Relaxed structures: Pm-3m FeRh(100) on Pnma AlO2H(100)

4 cells of FeRh(100) on 3 of AlO2H(100), with [011] along [001]; the film is strained by +3.3% and +0.7% in the plane and −2.2% along its normal. The learned potential PET-MAD placed the film on the substrate, for up to three pairs of terminations. DFT then relaxed up to 6 Å on each side of the interface, with the rest of the substrate held and the rest of the film rigid, and the same atoms of each slab alone.

The interface (24 Al, 16 Fe, 24 H, 48 O and 16 Rh atoms), relaxed in r2SCAN+rVV10:
128
Lattice="0 4.3595 0 -8.5021 0 0 0 0 43.2" pbc="T T F"
O -7.793 0.562 6.703
O -4.958 0.562 6.703
O -2.124 0.562 6.703
H -7.792 1.529 6.669
H -4.958 1.529 6.669
H -2.124 1.529 6.669
Al -6.376 4.172 7.708
Al -3.542 4.172 7.708
Al -0.708 4.172 7.708
O -7.793 3.039 8.117
O -4.959 3.039 8.117
O -2.125 3.039 8.117
O -6.376 0.897 9.149
O -3.542 0.897 9.149
O -0.708 0.897 9.149
Al -7.793 1.977 9.619
Al -4.959 1.977 9.619
Al -2.125 1.977 9.619
H -6.378 3.987 10.153
H -3.544 3.987 10.153
H -0.71 3.987 10.153
O -6.376 3.042 10.473
O -3.542 3.042 10.473
O -0.708 3.042 10.473
O -7.794 1.313 11.492
O -4.96 1.313 11.492
O -2.126 1.313 11.492
H -7.794 0.367 11.834
H -4.96 0.367 11.834
H -2.126 0.367 11.834
Al -6.377 2.384 12.329
Al -3.542 2.384 12.329
Al -0.709 2.384 12.329
O -7.794 3.457 12.843
O -4.96 3.457 12.843
O -2.126 3.457 12.843
O -6.377 1.278 13.82
O -3.542 1.278 13.82
O -0.709 1.278 13.82
Al -7.794 0.204 14.334
Al -4.96 0.204 14.334
Al -2.126 0.204 14.334
H -6.377 2.547 14.829
H -3.542 2.547 14.829
H -0.709 2.547 14.829
O -6.377 3.492 15.17
O -3.542 3.492 15.17
O -0.709 3.492 15.17
O -7.794 0.867 16.181
O -4.96 0.867 16.181
O -2.126 0.867 16.181
H -7.794 1.812 16.522
H -4.96 1.812 16.522
H -2.126 1.812 16.522
Al -6.377 4.155 17.017
Al -3.542 4.155 17.017
Al -0.709 4.155 17.017
O -7.794 3.082 17.531
O -4.96 3.082 17.531
O -2.126 3.082 17.531
O -6.377 0.902 18.509
O -3.542 0.902 18.509
O -0.709 0.902 18.509
Al -7.794 1.976 19.022
Al -4.96 1.976 19.022
Al -2.126 1.976 19.022
H -6.377 3.992 19.517
H -3.542 3.992 19.517
H -0.709 3.992 19.517
O -6.377 3.047 19.859
O -3.542 3.047 19.859
O -0.709 3.047 19.859
O -7.784 1.3 20.866
O -4.968 1.308 20.866
O -2.124 1.326 20.872
H -7.796 0.353 21.171
H -4.955 0.361 21.174
H -2.125 0.389 21.205
Al -6.378 2.364 21.699
Al -3.538 2.377 21.747
Al -0.71 2.376 21.746
O -7.784 3.439 22.214
O -4.97 3.434 22.217
O -2.123 3.435 22.27
O -6.375 1.274 23.228
O -3.55 1.265 23.179
O -0.698 1.262 23.177
Al -7.795 0.177 23.653
Al -4.956 0.177 23.653
Al -2.125 0.225 23.693
H -6.376 2.644 24.158
O -6.375 3.556 24.567
O -3.585 3.894 24.758
O -0.665 3.895 24.757
H -3.653 3.008 25.187
H -0.596 3.009 25.186
Fe -6.375 2.569 26.591
Fe -4.127 0.682 26.699
Fe -0.125 0.682 26.7
Fe -2.125 2.331 26.933
Rh -6.377 0.527 28.083
Rh -8.42 2.717 28.126
Rh -4.331 2.716 28.127
Rh -2.126 0.274 28.227
Fe -8.49 0.511 29.583
Fe -4.264 0.51 29.582
Fe -2.124 2.522 29.606
Fe -6.376 2.683 29.601
Rh -2.127 0.411 31.091
Rh -6.376 0.478 31.062
Rh -8.492 2.668 31.07
Rh -4.259 2.666 31.07
Fe -4.251 0.466 32.544
Fe 0 0.466 32.544
Fe -6.376 2.646 32.544
Fe -2.125 2.646 32.544
Rh -6.376 0.466 34.003
Rh -2.125 0.466 34.003
Rh -4.251 2.646 34.003
Rh 0 2.646 34.003
Fe -4.251 0.466 35.463
Fe 0 0.466 35.463
Fe -6.376 2.646 35.463
Fe -2.125 2.646 35.463
Rh -6.376 0.466 36.922
Rh -2.125 0.466 36.922
Rh -4.251 2.646 36.922
Rh 0 2.646 36.922

The strained slab of Pm-3m FeRh(100) alone (16 Fe and 16 Rh atoms), relaxed in r2SCAN+rVV10:
32
Lattice="0 4.3595 0 -8.5021 0 0 0 0 24" pbc="T T F"
Fe -8.489 0.184 7.012
Fe -4.238 0.184 7.012
Fe -6.363 2.364 7.012
Fe -2.112 2.364 7.012
Rh -6.364 0.184 8.295
Rh -2.113 0.184 8.295
Rh -8.49 2.364 8.295
Rh -4.239 2.364 8.295
Fe -8.489 0.184 9.802
Fe -4.238 0.184 9.802
Fe -6.363 2.363 9.802
Fe -2.112 2.363 9.802
Rh -6.363 0.184 11.247
Rh -2.112 0.184 11.247
Rh -8.489 2.363 11.247
Rh -4.238 2.363 11.247
Fe -8.489 0.184 12.73
Fe -4.238 0.184 12.73
Fe -6.363 2.363 12.73
Fe -2.112 2.363 12.73
Rh -6.363 0.184 14.189
Rh -2.112 0.184 14.189
Rh -8.489 2.363 14.189
Rh -4.238 2.363 14.189
Fe -8.489 0.184 15.648
Fe -4.238 0.184 15.648
Fe -6.363 2.363 15.648
Fe -2.112 2.363 15.648
Rh -6.363 0.184 17.107
Rh -2.112 0.184 17.107
Rh -8.489 2.363 17.107
Rh -4.238 2.363 17.107

The interface (24 Al, 16 Fe, 24 H, 48 O and 16 Rh atoms), relaxed in r2SCAN+rVV10:
128
Lattice="0 4.3595 0 -8.5021 0 0 0 0 44.8" pbc="T T F"
H -7.792 1.529 7.241
H -4.958 1.529 7.241
H -2.124 1.529 7.241
O -7.793 0.562 7.274
O -4.958 0.562 7.274
O -2.124 0.562 7.274
Al -6.376 4.172 8.28
Al -3.542 4.172 8.28
Al -0.708 4.172 8.28
O -7.793 3.039 8.689
O -4.959 3.039 8.689
O -2.125 3.039 8.689
O -6.376 0.897 9.721
O -3.542 0.897 9.721
O -0.708 0.897 9.721
Al -7.793 1.977 10.191
Al -4.959 1.977 10.191
Al -2.125 1.977 10.191
H -6.378 3.987 10.725
H -3.544 3.987 10.725
H -0.71 3.987 10.725
O -6.376 3.042 11.045
O -3.542 3.042 11.045
O -0.708 3.042 11.045
O -7.794 1.313 12.064
O -4.96 1.313 12.064
O -2.126 1.313 12.064
H -7.794 0.367 12.405
H -4.96 0.367 12.405
H -2.126 0.367 12.405
Al -6.377 2.384 12.9
Al -3.542 2.384 12.9
Al -0.709 2.384 12.9
O -7.794 3.457 13.414
O -4.96 3.457 13.414
O -2.126 3.457 13.414
O -6.377 1.278 14.392
O -3.542 1.278 14.392
O -0.709 1.278 14.392
Al -7.794 0.204 14.905
Al -4.96 0.204 14.905
Al -2.126 0.204 14.905
H -6.377 2.547 15.4
H -3.542 2.547 15.4
H -0.709 2.547 15.4
O -6.377 3.492 15.742
O -3.542 3.492 15.742
O -0.709 3.492 15.742
O -7.794 0.867 16.753
O -4.96 0.867 16.753
O -2.126 0.867 16.753
H -7.794 1.812 17.094
H -4.96 1.812 17.094
H -2.126 1.812 17.094
Al -6.377 4.155 17.589
Al -3.542 4.155 17.589
Al -0.709 4.155 17.589
O -7.794 3.082 18.103
O -4.96 3.082 18.103
O -2.126 3.082 18.103
O -6.377 0.902 19.08
O -3.542 0.902 19.08
O -0.709 0.902 19.08
Al -7.794 1.976 19.594
Al -4.96 1.976 19.594
Al -2.126 1.976 19.594
H -6.377 3.992 20.089
H -3.542 3.992 20.089
H -0.709 3.992 20.089
O -6.377 3.047 20.43
O -3.542 3.047 20.43
O -0.709 3.047 20.43
O -7.81 1.312 21.438
O -4.945 1.316 21.438
O -2.125 1.317 21.461
H -7.794 0.367 21.755
H -4.961 0.371 21.757
H -2.125 0.37 21.775
Al -6.378 2.389 22.298
Al -3.546 2.374 22.303
Al -0.705 2.374 22.303
O -2.126 3.444 22.799
O -7.801 3.455 22.782
O -4.953 3.452 22.784
O -6.377 1.276 23.708
O -3.533 1.3 23.834
O -0.719 1.301 23.834
Al -7.778 0.202 24.224
Al -4.976 0.201 24.224
Al -2.126 0.156 24.264
H -3.57 2.687 24.957
H -0.681 2.688 24.957
O -3.578 3.651 25.166
O -0.674 3.651 25.167
O -6.377 3.921 25.258
H -6.377 3.211 25.943
Rh -6.378 1.168 27.407
Rh -4.176 3.432 27.439
Rh -0.077 3.432 27.439
Rh -2.127 1.239 27.496
Fe -8.485 1.244 28.721
Fe -4.271 1.244 28.721
Fe -6.378 3.347 28.684
Fe -2.126 3.405 28.773
Rh -6.378 1.21 30.255
Rh -2.127 1.224 30.285
Rh -8.487 3.405 30.259
Rh -4.268 3.405 30.259
Fe -8.5 1.222 31.695
Fe -4.255 1.222 31.695
Fe -6.378 3.395 31.694
Fe -2.127 3.403 31.697
Rh -6.378 1.22 33.18
Rh -2.127 1.22 33.18
Rh -4.252 3.4 33.18
Rh -0.001 3.4 33.18
Fe -4.252 1.22 34.64
Fe -0.001 1.22 34.64
Fe -6.378 3.4 34.64
Fe -2.127 3.4 34.64
Rh -6.378 1.22 36.099
Rh -2.127 1.22 36.099
Rh -4.252 3.4 36.099
Rh -0.001 3.4 36.099
Fe -4.252 1.22 37.558
Fe -0.001 1.22 37.558
Fe -6.378 3.4 37.558
Fe -2.127 3.4 37.558

The strained slab of Pm-3m FeRh(100) alone (16 Fe and 16 Rh atoms), relaxed in r2SCAN+rVV10:
32
Lattice="0 4.3595 0 -8.5021 0 0 0 0 24" pbc="T T F"
Rh -6.378 1.175 6.983
Rh -2.127 1.175 6.983
Rh -4.253 3.354 6.983
Rh -0.002 3.354 6.983
Fe -4.253 1.175 8.247
Fe -0.002 1.175 8.247
Fe -6.379 3.355 8.247
Fe -2.128 3.355 8.247
Rh -6.379 1.174 9.811
Rh -2.128 1.174 9.811
Rh -4.253 3.354 9.811
Rh -0.002 3.354 9.811
Fe -4.253 1.174 11.236
Fe -0.002 1.174 11.236
Fe -6.379 3.354 11.236
Fe -2.127 3.354 11.236
Rh -6.379 1.174 12.73
Rh -2.127 1.174 12.73
Rh -4.253 3.354 12.73
Rh -0.002 3.354 12.73
Fe -4.253 1.174 14.189
Fe -0.002 1.174 14.189
Fe -6.379 3.354 14.189
Fe -2.127 3.354 14.189
Rh -6.379 1.174 15.648
Rh -2.127 1.174 15.648
Rh -4.253 3.354 15.648
Rh -0.002 3.354 15.648
Fe -4.253 1.174 17.107
Fe -0.002 1.174 17.107
Fe -6.379 3.354 17.107
Fe -2.127 3.354 17.107
